Relaxed surfaces of Ti2Si (P-62m)

Miller indices refer to the conventional cell with roughly a = 6.8 Å, c = 3.5 Å. A slab's termination, or an adsorbate's site, needn't be the most stable one. Unless it was free, the lattice is the bulk crystal's, which may come from another functional.

A (11-21) slab (12 Si and 24 Ti atoms), relaxed in RPBE with the first 18 atoms held:
36
Lattice="7.7614 0 0 -1.5176 7.6116 0 0 0 23.3138" pbc="T T F"
Si 5.4 0.392 6.109
Si -0.671 5.372 6.109
Ti 5.693 3.053 6.541
Ti 1.881 6.18 6.541
Ti 3.099 1.385 6.695
Ti 0.753 3.31 6.695
Ti 0.31 0.378 6.958
Si 3.181 3.877 7.164
Ti 4.802 5.854 7.24
Si 7.031 2.264 8.561
Si 0.845 7.338 8.561
Ti 4.998 0.442 8.8
Ti -0.544 4.988 8.8
Ti 4.739 3.329 9.198
Ti 2.338 5.298 9.198
Ti 1.905 2.322 9.313
Ti 0.07 0.086 9.749
Si 4.726 5.761 9.792
Si 3.918 1.645 11.005
Si 0.848 4.164 11.005
Ti 6.563 2.343 11.291
Ti 1.015 6.895 11.291
Ti 6.315 5.235 11.67
Ti 3.899 7.217 11.67
Ti 3.472 4.232 11.81
Si 0.064 0.078 12.25
Ti 1.646 2.007 12.285
Ti 4.047 1.225 13.591
Si 5.541 3.539 13.575
Ti 0.41 4.208 13.591
Si 2.388 6.126 13.575
Ti 5.046 6.152 14.005
Ti 7.033 1.466 14.186
Ti 0.062 7.184 14.186
Ti 3.235 3.943 14.63
Si 1.677 2.044 14.905

A (11-21) slab (12 Si and 24 Ti atoms), relaxed in RPBE with the first 18 atoms held:
36
Lattice="7.7614 0 0 -1.5176 7.6116 0 0 0 23.3138" pbc="T T F"
Si 1.687 2.056 5.966
Ti 3.246 3.957 6.202
Ti 7.039 1.48 6.643
Ti 0.075 7.193 6.643
Ti 5.053 6.16 6.811
Ti 4.053 1.231 7.23
Ti 0.415 4.215 7.23
Si 5.545 3.546 7.259
Si 2.394 6.131 7.259
Si 0.058 0.07 8.561
Ti 1.646 2.006 8.604
Ti 3.48 4.243 9.04
Ti 6.314 5.249 9.155
Ti 3.914 7.219 9.155
Ti 6.573 2.362 9.552
Ti 1.032 6.908 9.552
Si 3.938 1.647 9.792
Si 0.845 4.185 9.792
Ti 0.082 0.1 11.06
Si 4.736 5.774 11.054
Ti 1.915 2.334 11.535
Ti 4.702 3.338 11.663
Ti 2.354 5.264 11.663
Ti 4.996 0.47 12.009
Ti -0.516 4.991 12.009
Si 7.052 2.285 12.22
Si 0.862 7.362 12.22
Ti 4.812 5.866 13.59
Si 3.191 3.89 13.721
Ti 0.322 0.393 13.846
Ti 3.11 1.388 14.122
Ti 0.753 3.321 14.122
Ti 5.715 3.059 14.271
Ti 1.882 6.203 14.271
Si 5.415 0.406 14.699
Si -0.661 5.39 14.699

A (11-21) slab with O added as an adsorbate (1 O, 12 Si and 24 Ti atoms), relaxed in RPBE with the first 18 atoms held:
37
Lattice="7.7614 0 0 -1.5176 7.6116 0 0 0 23.3138" pbc="T T F"
Si 1.687 2.056 5.966
Ti 3.246 3.957 6.202
Ti 7.039 1.48 6.643
Ti 0.075 7.193 6.643
Ti 5.053 6.16 6.811
Ti 4.053 1.231 7.23
Ti 0.415 4.215 7.23
Si 5.545 3.546 7.259
Si 2.394 6.131 7.259
Si 0.058 0.07 8.561
Ti 1.646 2.006 8.604
Ti 3.48 4.243 9.04
Ti 6.314 5.249 9.155
Ti 3.914 7.219 9.155
Ti 6.573 2.362 9.552
Ti 1.032 6.908 9.552
Si 3.938 1.647 9.792
Si 0.845 4.185 9.792
Ti 0.081 0.099 11.063
Si 4.734 5.771 11.052
Ti 1.912 2.331 11.501
Ti 4.708 3.327 11.652
Ti 2.343 5.267 11.652
Ti 4.993 0.452 11.999
Ti -0.533 4.985 11.999
Si 7.061 2.268 12.251
Si 0.844 7.368 12.251
Si 3.152 3.843 13.646
Ti 4.754 5.795 13.585
Ti 0.291 0.354 13.949
Ti 3.044 1.374 14.218
Ti 0.752 3.253 14.218
Ti 5.671 3.032 14.258
Ti 1.865 6.155 14.258
Si 5.372 0.345 14.675
Si -0.712 5.335 14.675
O 1.314 1.602 15.069

A (11-21) slab with O added as an adsorbate (1 O, 12 Si and 24 Ti atoms), relaxed in RPBE with the first 18 atoms held:
37
Lattice="7.7614 0 0 -1.5176 7.6116 0 0 0 23.3138" pbc="T T F"
Si 5.4 0.392 6.109
Si -0.671 5.372 6.109
Ti 5.693 3.053 6.541
Ti 1.881 6.18 6.541
Ti 3.099 1.385 6.695
Ti 0.753 3.31 6.695
Ti 0.31 0.378 6.958
Si 3.181 3.877 7.164
Ti 4.802 5.854 7.24
Si 7.031 2.264 8.561
Si 0.845 7.338 8.561
Ti 4.998 0.442 8.8
Ti -0.544 4.988 8.8
Ti 4.739 3.329 9.198
Ti 2.338 5.298 9.198
Ti 1.905 2.322 9.313
Ti 0.07 0.086 9.749
Si 4.726 5.761 9.792
Si 3.916 1.64 10.998
Si 0.843 4.161 10.998
Ti 6.554 2.335 11.294
Ti 1.008 6.884 11.294
Ti 6.309 5.209 11.677
Ti 3.874 7.205 11.677
Ti 3.469 4.229 11.833
Si 0.055 0.068 12.219
Ti 1.637 1.995 12.226
Ti 4.007 1.216 13.562
Si 5.552 3.479 13.614
Ti 0.409 4.167 13.562
Si 2.326 6.125 13.614
Ti 4.968 6.056 14.012
Ti 7.015 1.344 14.272
Ti -0.054 7.143 14.272
Ti 3.228 3.935 14.68
Si 1.689 2.059 14.788
O 5.929 7.226 15.198
